Relaxed structures from a DFT study of Ti8C5 (R-3m)

They can include metastable forms and reference structures, such as a clean host or a free molecule. Learned potentials proposed many of the starting structures, and made any amorphous part.

A crystal (Ti8C5), relaxed in rev-vdW-DF2:
{"group": "R-3m", "cell": {"a": 6.109, "c": 14.797}, "sites": [["C", "3a", 0, 0, 0], ["C", "3b", 0, 0, 0.5], ["C", "9d", 0, 0.5, 0.5], ["Ti", "6c", 0, 0, 0.2449], ["Ti", "18h", 0.0087, 0.5043, 0.7541]]}
